Relaxed structures from a DFT study of Co(C2H5)Cl adsorbed on Co(0001)

They can include metastable forms and reference structures, such as a clean host or a free molecule. Learned potentials proposed many of the starting structures, and made any amorphous part.

A slab (C2ClCo65H5, net moment 105.8 μB), relaxed in rev-vdW-DF2 with the first 32 atoms held:
73
Lattice="9.913 0 0 -4.9565 8.5849 0 0 0 22.5" pbc="T T F"
Co 0 1.431 6
Co 2.478 1.431 6
Co 4.957 1.431 6
Co 7.435 1.431 6
Co -1.239 3.577 6
Co 1.239 3.577 6
Co 3.717 3.577 6
Co 6.196 3.577 6
Co -2.478 5.723 6
Co 0 5.723 6
Co 2.478 5.723 6
Co 4.957 5.723 6
Co -3.717 7.87 6
Co -1.239 7.87 6
Co 1.239 7.87 6
Co 3.717 7.87 6
Co 1.239 0.715 8.001
Co 3.717 0.715 8.001
Co 6.196 0.715 8.001
Co 8.674 0.715 8.001
Co 0 2.862 8.001
Co 2.478 2.862 8.001
Co 4.957 2.862 8.001
Co 7.435 2.862 8.001
Co -1.239 5.008 8.001
Co 1.239 5.008 8.001
Co 3.717 5.008 8.001
Co 6.196 5.008 8.001
Co -2.478 7.154 8.001
Co 0 7.154 8.001
Co 2.478 7.154 8.001
Co 4.957 7.154 8.001
Co 0.011 1.432 10.034
Co 4.948 1.42 10.049
Co 7.441 1.432 10.032
Co -1.232 3.578 10.034
Co 1.238 3.583 10.001
Co 6.213 3.583 9.999
Co -2.47 5.729 10.032
Co 0.007 5.729 10.033
Co -3.712 7.866 10.032
Co 1.249 7.864 10.033
Co 3.725 7.868 10.029
Co 2.503 1.422 10.05
Co 3.724 3.589 10.065
Co 2.503 5.707 10.067
Co 4.944 5.705 10.067
Co -1.23 7.886 10.058
Co 1.225 0.709 11.97
Co 6.222 0.708 11.969
Co 8.68 0.715 11.974
Co -0.012 2.858 11.972
Co 2.398 2.864 11.967
Co 5.046 2.863 11.963
Co 7.458 2.857 11.969
Co -1.234 5.007 11.973
Co 1.219 5.006 11.966
Co 6.226 5.007 11.966
Co -2.481 7.148 11.971
Co 0.016 7.146 11.974
Co 2.482 7.159 11.962
Co 4.963 7.16 11.958
Co 3.724 0.706 12.102
Co 3.719 5.002 12.181
Co 3.73 2.961 13.766
H 3.626 5.802 13.88
Cl 3.709 0.861 14.435
C 3.786 4.802 14.405
H 5.921 5.201 14.657
H 2.861 4.707 15.011
C 5.051 4.9 15.262
H 5.309 3.943 15.747
H 4.918 5.644 16.066

A slab (C2ClCo65H5, net moment 105.5 μB), relaxed in rev-vdW-DF2 with the first 32 atoms held:
73
Lattice="9.913 0 0 -4.9565 8.5849 0 0 0 22.5" pbc="T T F"
Co 0 1.431 6
Co 2.478 1.431 6
Co 4.957 1.431 6
Co 7.435 1.431 6
Co -1.239 3.577 6
Co 1.239 3.577 6
Co 3.717 3.577 6
Co 6.196 3.577 6
Co -2.478 5.723 6
Co 0 5.723 6
Co 2.478 5.723 6
Co 4.957 5.723 6
Co -3.717 7.87 6
Co -1.239 7.87 6
Co 1.239 7.87 6
Co 3.717 7.87 6
Co 1.239 0.715 8.001
Co 3.717 0.715 8.001
Co 6.196 0.715 8.001
Co 8.674 0.715 8.001
Co 0 2.862 8.001
Co 2.478 2.862 8.001
Co 4.957 2.862 8.001
Co 7.435 2.862 8.001
Co -1.239 5.008 8.001
Co 1.239 5.008 8.001
Co 3.717 5.008 8.001
Co 6.196 5.008 8.001
Co -2.478 7.154 8.001
Co 0 7.154 8.001
Co 2.478 7.154 8.001
Co 4.957 7.154 8.001
Co 0.009 1.425 10.036
Co 2.49 1.421 10.032
Co 4.964 1.431 10.028
Co 7.444 1.421 10.031
Co -1.227 3.572 10.03
Co 1.25 3.562 10.003
Co 6.204 3.572 10.032
Co -2.475 5.716 10.027
Co -3.704 7.863 10.034
Co 3.735 7.867 10.002
Co 3.724 3.589 10.055
Co 0.01 5.742 10.053
Co 2.499 5.709 10.063
Co 4.948 5.711 10.055
Co -1.214 7.854 10.065
Co 1.227 7.851 10.054
Co 1.246 0.711 11.975
Co 3.72 0.72 11.963
Co 6.199 0.735 11.964
Co 8.684 0.728 11.971
Co -0.008 2.845 11.972
Co 2.473 2.842 11.963
Co 4.966 2.851 11.964
Co 7.442 2.856 11.974
Co 1.181 4.939 11.967
Co -1.255 4.991 11.962
Co 6.21 5.004 11.964
Co -2.481 7.147 11.966
Co 2.509 7.235 11.963
Co 4.97 7.167 11.964
Co 3.737 4.997 12.099
Co 0.018 7.144 12.191
Co 1.791 6.125 13.767
H -0.738 7.441 13.888
Cl 3.597 5.07 14.428
C 0.205 7.068 14.411
H 5.878 0.526 14.711
H -0.177 6.207 14.996
C 0.748 8.194 15.295
H 1.703 7.93 15.778
H 0.033 8.431 16.103

A slab (C2ClCo65H5, net moment 105.8 μB), relaxed in rev-vdW-DF2 with the first 32 atoms held:
73
Lattice="9.913 0 0 -4.9565 8.5849 0 0 0 22.5" pbc="T T F"
Co 0 1.431 6
Co 2.478 1.431 6
Co 4.957 1.431 6
Co 7.435 1.431 6
Co -1.239 3.577 6
Co 1.239 3.577 6
Co 3.717 3.577 6
Co 6.196 3.577 6
Co -2.478 5.723 6
Co 0 5.723 6
Co 2.478 5.723 6
Co 4.957 5.723 6
Co -3.717 7.87 6
Co -1.239 7.87 6
Co 1.239 7.87 6
Co 3.717 7.87 6
Co 1.239 0.715 8.001
Co 3.717 0.715 8.001
Co 6.196 0.715 8.001
Co 8.674 0.715 8.001
Co 0 2.862 8.001
Co 2.478 2.862 8.001
Co 4.957 2.862 8.001
Co 7.435 2.862 8.001
Co -1.239 5.008 8.001
Co 1.239 5.008 8.001
Co 3.717 5.008 8.001
Co 6.196 5.008 8.001
Co -2.478 7.154 8.001
Co 0 7.154 8.001
Co 2.478 7.154 8.001
Co 4.957 7.154 8.001
Co 2.496 1.437 9.999
Co 4.964 1.432 10.035
Co 7.433 1.437 10.001
Co 3.725 3.583 10.032
Co 6.203 3.583 10.033
Co -2.468 5.718 10.033
Co 0.007 5.722 10.029
Co 2.484 5.72 10.032
Co -3.725 7.859 10.048
Co -1.233 7.871 10.032
Co 1.25 7.871 10.034
Co 0.007 1.443 10.065
Co -1.215 3.561 10.067
Co 1.227 3.559 10.067
Co 4.965 5.74 10.058
Co 3.742 7.861 10.05
Co 1.329 0.717 11.963
Co 3.74 0.711 11.97
Co 6.184 0.712 11.972
Co 8.594 0.718 11.967
Co 2.508 2.861 11.966
Co 4.962 2.861 11.973
Co 7.415 2.86 11.966
Co -1.235 5.013 11.962
Co 1.246 5.014 11.958
Co 3.715 5.003 11.971
Co 6.211 5 11.974
Co -2.452 7.147 11.969
Co 2.464 7.148 11.97
Co 0.006 7.154 11.974
Co 4.963 7.145 12.101
Co 0.002 2.856 12.181
Co 0.014 0.818 13.766
H -0.097 3.657 13.879
C 0.069 2.659 14.405
Cl 4.944 7.303 14.435
H 2.202 3.071 14.654
H -0.854 2.559 15.013
C 1.335 2.765 15.26
H 1.599 1.81 15.744
H 1.199 3.509 16.064

A slab (C2ClCo65H5, net moment 105.8 μB), relaxed in rev-vdW-DF2 with the first 32 atoms held:
73
Lattice="9.913 0 0 -4.9565 8.5849 0 0 0 22.5" pbc="T T F"
Co 0 1.431 6
Co 2.478 1.431 6
Co 4.957 1.431 6
Co 7.435 1.431 6
Co -1.239 3.577 6
Co 1.239 3.577 6
Co 3.717 3.577 6
Co 6.196 3.577 6
Co -2.478 5.723 6
Co 0 5.723 6
Co 2.478 5.723 6
Co 4.957 5.723 6
Co -3.717 7.87 6
Co -1.239 7.87 6
Co 1.239 7.87 6
Co 3.717 7.87 6
Co 1.239 0.715 8.001
Co 3.717 0.715 8.001
Co 6.196 0.715 8.001
Co 8.674 0.715 8.001
Co 0 2.862 8.001
Co 2.478 2.862 8.001
Co 4.957 2.862 8.001
Co 7.435 2.862 8.001
Co -1.239 5.008 8.001
Co 1.239 5.008 8.001
Co 3.717 5.008 8.001
Co 6.196 5.008 8.001
Co -2.478 7.154 8.001
Co 0 7.154 8.001
Co 2.478 7.154 8.001
Co 4.957 7.154 8.001
Co 2.487 1.436 10.034
Co 4.964 1.434 10.034
Co -1.231 3.574 10.034
Co 1.243 3.572 10.029
Co 6.208 3.572 10.029
Co -2.471 5.725 10.03
Co 0.01 5.725 10.03
Co -3.702 7.874 10.002
Co -1.231 7.871 10.036
Co 1.239 7.874 10.005
Co -0.007 1.416 10.056
Co 7.456 1.418 10.057
Co 3.726 3.596 10.064
Co 2.507 5.711 10.055
Co 4.944 5.71 10.054
Co 3.724 7.882 10.062
Co 1.265 0.713 11.967
Co 3.722 0.717 11.975
Co 6.179 0.712 11.966
Co 0.01 2.865 11.965
Co 2.478 2.859 11.967
Co 4.969 2.855 11.965
Co 7.435 2.867 11.966
Co -1.233 5.009 11.974
Co 1.221 4.995 11.965
Co 6.224 4.995 11.966
Co -0.013 7.148 11.973
Co 2.397 7.13 11.969
Co 5.047 7.136 11.963
Co -2.455 7.15 11.972
Co 8.677 0.73 12.098
Co 3.725 5.023 12.188
Co 3.728 7.069 13.771
H 3.631 4.22 13.894
Cl 8.651 0.574 14.432
C 3.79 5.224 14.411
H 5.926 4.832 14.666
H 2.865 5.321 15.016
C 5.055 5.134 15.269
H 5.31 6.093 15.75
H 4.923 4.393 16.077

A slab (C2ClCo65H5, net moment 105.7 μB), relaxed in rev-vdW-DF2 with the first 32 atoms held:
73
Lattice="9.913 0 0 -4.9565 8.5849 0 0 0 22.5" pbc="T T F"
Co 0 1.431 6
Co 2.478 1.431 6
Co 4.957 1.431 6
Co 7.435 1.431 6
Co -1.239 3.577 6
Co 1.239 3.577 6
Co 3.717 3.577 6
Co 6.196 3.577 6
Co -2.478 5.723 6
Co 0 5.723 6
Co 2.478 5.723 6
Co 4.957 5.723 6
Co -3.717 7.87 6
Co -1.239 7.87 6
Co 1.239 7.87 6
Co 3.717 7.87 6
Co 1.239 0.715 8.001
Co 3.717 0.715 8.001
Co 6.196 0.715 8.001
Co 8.674 0.715 8.001
Co 0 2.862 8.001
Co 2.478 2.862 8.001
Co 4.957 2.862 8.001
Co 7.435 2.862 8.001
Co -1.239 5.008 8.001
Co 1.239 5.008 8.001
Co 3.717 5.008 8.001
Co 6.196 5.008 8.001
Co -2.478 7.154 8.001
Co 0 7.154 8.001
Co 2.478 7.154 8.001
Co 4.957 7.154 8.001
Co 2.488 1.426 10.032
Co 4.964 1.43 10.029
Co 7.439 1.426 10.034
Co -1.215 3.567 10.05
Co 1.231 3.568 10.049
Co 3.723 3.578 10.032
Co 6.207 3.578 10.033
Co -2.48 5.728 10.001
Co 2.496 5.729 9.999
Co 4.964 5.724 10.035
Co -3.71 7.875 10.034
Co 3.726 7.876 10.032
Co 0.008 1.447 10.057
Co 0.008 5.735 10.065
Co -1.214 7.853 10.068
Co 1.228 7.852 10.067
Co 1.254 0.708 11.973
Co 3.721 0.722 11.959
Co 6.201 0.719 11.962
Co 8.671 0.709 11.972
Co 2.504 2.855 11.969
Co 4.962 2.861 11.974
Co 7.42 2.854 11.97
Co -1.318 5.007 11.965
Co 1.33 5.012 11.965
Co 3.74 5.005 11.97
Co 6.184 5.003 11.971
Co -2.499 7.152 11.967
Co 2.507 7.153 11.965
Co 4.961 7.153 11.973
Co 0.005 2.852 12.101
Co 0.002 7.147 12.18
Co 0.003 5.109 13.766
H 0.091 7.949 13.88
Cl 0.046 3.009 14.434
C -0.061 6.949 14.406
H -2.199 7.331 14.663
H 0.866 6.86 15.01
C -1.325 7.039 15.266
H -1.573 6.082 15.756
H -1.196 7.788 16.067
